Relaxed structures from a DFT study of a free-standing 0.7 nm thick (10-10) film of Ru (P63/mmc); 6 atomic layers, both faces Ru-terminated and cut 0.78 Å above the next layer, with 8.7 H atoms/nm² adsorbed in an ordered layer on the top face

They can include metastable forms, forms that only their symmetry keeps from distorting, and reference structures, such as a clean host or a free molecule. Many lattices were held, and may come from another functional.

A film (1 H and 6 Ru atoms), relaxed in PBEsol:
7
Lattice="2.7087 0 0 0 4.2646 0 0 0 20.5" pbc="T T F"
Ru 1.295 1.232 7.625
Ru 2.65 3.361 8.265
Ru 2.65 1.239 9.845
Ru 1.295 3.371 10.543
Ru 1.294 1.236 12.141
Ru 2.647 3.348 12.815
H 1.294 4.032 13.814

A film (1 H and 6 Ru atoms), relaxed in r2SCAN:
7
Lattice="2.7087 0 0 0 4.2646 0 0 0 20.5" pbc="T T F"
Ru 1.489 0.972 7.637
Ru 0.134 3.104 8.281
Ru 0.134 0.972 9.874
Ru 1.489 3.105 10.588
Ru 1.489 0.972 12.187
Ru 0.134 3.105 12.914
H 1.489 3.1 14.094

A film (1 H and 6 Ru atoms, net moment 0.6 μB), relaxed in r2SCAN:
7
Lattice="2.7087 0 0 0 4.2646 0 0 0 20.5" pbc="T T F"
Ru 1.489 0.972 7.634
Ru 0.134 3.104 8.284
Ru 0.134 0.972 9.875
Ru 1.489 3.105 10.587
Ru 1.489 0.972 12.185
Ru 0.134 3.105 12.916
H 1.489 3.1 14.094

A film (1 H and 6 Ru atoms), relaxed in PBEsol:
7
Lattice="2.7087 0 0 0 4.2646 0 0 0 20.5" pbc="T T F"
Ru 1.358 1.087 7.593
Ru 0.004 3.215 8.228
Ru 0.004 1.095 9.814
Ru 1.358 3.235 10.525
Ru 1.358 1.087 12.127
Ru 0.004 3.189 12.741
H 0.004 0.646 13.392

A film (1 H and 6 Ru atoms, net moment 0.2 μB), relaxed in r2SCAN:
7
Lattice="2.7087 0 0 0 4.2646 0 0 0 20.5" pbc="T T F"
Ru 1.358 1.092 7.557
Ru 0.004 3.222 8.209
Ru 0.004 1.099 9.804
Ru 1.358 3.235 10.53
Ru 1.358 1.087 12.142
Ru 0.004 3.187 12.763
H 0.004 0.631 13.415
